Relaxed structures: I41md TaAs(103) on Fm-3m CaF2(111)

3 cells of TaAs(103) on 6 of CaF2(111), with [31-1] along [10-1]; the film is strained by −0.6% and −4.1% in the plane and +1.8% along its normal. The learned potential PET-MAD placed the film on the substrate, for up to three pairs of terminations. DFT then relaxed up to 6 Å on each side of the interface, with the rest of the substrate held and the rest of the film rigid, and the same atoms of each slab alone.

The interface (30 As, 36 Ca, 72 F and 30 Ta atoms), relaxed in r2SCAN+rVV10:
168
Lattice="-7.6747 0 0 1.9187 -9.9698 0 0 0 44.8" pbc="T T F"
F -5.752 -9.968 6.828
F -1.914 -9.968 6.828
F -3.833 -6.644 6.828
F 0.004 -6.644 6.828
F -5.752 -3.321 6.828
F -1.914 -3.321 6.828
Ca -3.835 -8.864 7.637
Ca 0.002 -8.864 7.637
Ca -5.754 -5.54 7.637
Ca -1.917 -5.54 7.637
Ca -3.835 -2.217 7.637
Ca 0.002 -2.217 7.637
F -5.752 -7.754 8.427
F -1.914 -7.754 8.427
F -3.833 -4.431 8.427
F 0.004 -4.431 8.427
F -5.752 -1.108 8.427
F -1.914 -1.108 8.427
F -3.837 -8.863 9.969
F 0 -8.863 9.969
F -5.756 -5.539 9.969
F -1.918 -5.539 9.969
F -3.837 -2.216 9.969
F 0 -2.216 9.969
Ca -5.76 -7.755 10.753
Ca -1.922 -7.755 10.753
Ca -3.841 -4.432 10.753
Ca -0.004 -4.432 10.753
Ca -5.76 -1.108 10.753
Ca -1.922 -1.108 10.753
F -3.837 -6.648 11.542
F 0 -6.648 11.542
F -5.756 -3.325 11.542
F -1.919 -3.325 11.542
F -3.837 -0.002 11.542
F 0 -0.002 11.542
F -5.756 -7.754 13.113
F -1.919 -7.754 13.113
F -3.837 -4.431 13.113
F 0 -4.431 13.113
F -5.756 -1.108 13.113
F -1.919 -1.108 13.113
Ca -3.837 -6.646 13.896
Ca 0 -6.646 13.896
Ca -5.756 -3.323 13.896
Ca -1.919 -3.323 13.896
Ca -3.837 0 13.896
Ca 0 0 13.896
F -3.837 -8.862 14.68
F 0 -8.862 14.68
F -5.756 -5.539 14.68
F -1.919 -5.539 14.68
F -3.837 -2.216 14.68
F 0 -2.216 14.68
F -3.837 -6.646 16.246
F 0 -6.646 16.246
F -5.756 -3.323 16.246
F -1.919 -3.323 16.246
F -3.837 0 16.246
F 0 0 16.246
Ca -3.837 -8.862 17.029
Ca 0 -8.862 17.029
Ca -5.756 -5.539 17.029
Ca -1.919 -5.539 17.029
Ca -3.837 -2.216 17.029
Ca 0 -2.216 17.029
F -5.756 -7.754 17.813
F -1.919 -7.754 17.813
F -3.837 -4.431 17.813
F 0 -4.431 17.813
F -5.756 -1.108 17.813
F -1.919 -1.108 17.813
F -1.899 -5.525 19.326
F -3.806 -8.89 19.363
F 0.014 -8.85 19.377
F -5.786 -5.552 19.393
F -3.818 -2.194 19.402
F -0.022 -2.2 19.412
Ca -1.904 -7.762 20.11
Ca -5.722 -7.721 20.154
Ca -3.87 -4.49 20.176
Ca -0.02 -4.413 20.16
Ca -5.736 -1.104 20.165
Ca -1.895 -1.1 20.212
F -5.746 -9.88 20.938
F -3.699 -6.679 20.898
F -5.755 -3.324 20.916
F -1.853 -9.947 21.044
F -0.114 -6.601 20.984
F -2.002 -3.404 20.953
F -5.663 -7.382 22.393
F -5.804 -1.134 22.44
F -4.111 -4.578 22.592
F 0.041 -4.266 22.567
F -1.611 -1.349 22.601
F -0.184 -8.699 23.02
Ca -5.685 -9.765 23.222
Ca -2.077 -3.55 23.222
Ca 0.123 -6.522 23.276
Ca -5.781 -3.203 23.338
F -3.436 -8.697 23.387
F -1.981 -5.851 23.411
Ca -3.706 -0.189 23.37
Ca -4.025 -6.61 23.718
F -3.813 -2.326 23.891
F -6.003 -5.245 24.599
F -6.898 -1.606 24.687
F -5.633 -8.067 24.794
As -0.887 -3.705 26.027
As -1.596 -0.332 26.023
As -0.357 -7.006 26.139
As -4.024 -4.271 26.741
Ta -5.893 -8.278 26.836
As -3.391 -7.638 26.797
Ta -6.488 -5.008 26.791
Ta -7.15 -1.639 26.779
As -4.666 -1.001 26.78
Ta -2.537 -2.279 27.527
Ta -1.292 -8.943 27.565
Ta -1.946 -5.582 27.57
As -5.191 -9.865 28.723
As -5.833 -6.529 28.743
As -6.472 -3.215 28.696
Ta -3.732 -7.815 29.396
Ta -4.369 -4.49 29.373
Ta -5.008 -1.173 29.386
As -1.257 -7.188 29.478
As -1.898 -3.854 29.472
As -2.53 -0.557 29.47
Ta 0.843 -8.478 30.137
Ta 0.201 -5.144 30.137
Ta -0.425 -1.83 30.134
As -3.023 -9.391 31.361
As -3.663 -6.068 31.361
As -4.303 -2.745 31.361
Ta -1.572 -7.351 32.041
Ta -2.212 -4.028 32.041
Ta -2.852 -0.705 32.041
As 0.911 -6.726 32.075
As 0.271 -3.403 32.075
As -0.368 -0.08 32.075
Ta -4.675 -8.01 32.755
Ta -5.314 -4.687 32.755
Ta -5.954 -1.364 32.755
As -0.892 -8.92 34.02
As -1.531 -5.597 34.02
As -2.171 -2.274 34.02
As -3.874 -9.568 34.639
As -4.513 -6.245 34.639
As -5.153 -2.922 34.639
Ta 0.627 -6.867 34.659
Ta -0.013 -3.543 34.659
Ta -0.652 -0.22 34.659
Ta -2.414 -7.513 35.672
Ta -3.054 -4.19 35.672
Ta -3.694 -0.867 35.672
As 1.471 -8.411 36.577
As 0.831 -5.088 36.577
As 0.192 -1.764 36.577
Ta -4.137 -9.713 37.095
Ta -4.777 -6.39 37.095
Ta -5.416 -3.066 37.095
Ta -0.419 -7.072 37.486
Ta -1.059 -3.749 37.486
Ta -1.698 -0.426 37.486
As -1.908 -9.084 37.95
As -2.547 -5.761 37.95
As -3.187 -2.438 37.95

The strained slab of I41md TaAs(103) alone (30 As and 30 Ta atoms), relaxed in r2SCAN+rVV10:
60
Lattice="-7.6747 0 0 1.9187 -9.9698 0 0 0 25.6" pbc="T T F"
As -0.167 -6.945 6.767
As -0.806 -3.622 6.767
As -1.446 -0.298 6.767
As -3.429 -7.632 7.498
As -4.069 -4.309 7.498
As -4.708 -0.986 7.498
Ta -5.908 -8.273 7.751
Ta -6.548 -4.95 7.751
Ta -7.187 -1.627 7.751
Ta -1.278 -8.911 8.242
Ta -1.918 -5.588 8.242
Ta -2.558 -2.265 8.242
As -5.098 -9.821 9.578
As -5.738 -6.498 9.579
As -6.377 -3.175 9.578
Ta -3.648 -7.783 10.158
As -1.196 -7.162 10.183
Ta -4.287 -4.46 10.158
As -1.836 -3.839 10.183
Ta -4.927 -1.136 10.158
As -2.475 -0.516 10.183
Ta 0.893 -8.445 10.9
Ta 0.254 -5.122 10.9
Ta -0.386 -1.799 10.9
As -2.949 -9.358 12.116
As -3.588 -6.035 12.116
As -4.228 -2.711 12.116
Ta -1.498 -7.318 12.796
As 0.986 -6.693 12.83
Ta -2.137 -3.994 12.796
As 0.346 -3.37 12.83
Ta -2.777 -0.671 12.796
As -0.294 -0.046 12.83
Ta -4.6 -7.977 13.51
Ta -5.239 -4.654 13.51
Ta -5.879 -1.33 13.51
As -0.817 -8.887 14.775
As -1.456 -5.563 14.775
As -2.096 -2.24 14.775
As -3.799 -9.535 15.394
Ta 0.702 -6.833 15.414
As -4.438 -6.212 15.394
Ta 0.062 -3.51 15.414
As -5.078 -2.888 15.394
Ta -0.578 -0.187 15.414
Ta -2.34 -7.48 16.427
Ta -2.979 -4.156 16.427
Ta -3.619 -0.833 16.427
As 1.546 -8.377 17.332
As 0.906 -5.054 17.332
As 0.267 -1.731 17.332
Ta -4.062 -9.68 17.85
Ta -4.702 -6.356 17.85
Ta -5.341 -3.033 17.85
Ta -0.344 -7.039 18.241
Ta -0.984 -3.716 18.241
Ta -1.623 -0.392 18.241
As -1.833 -9.051 18.705
As -2.473 -5.728 18.705
As -3.112 -2.404 18.705
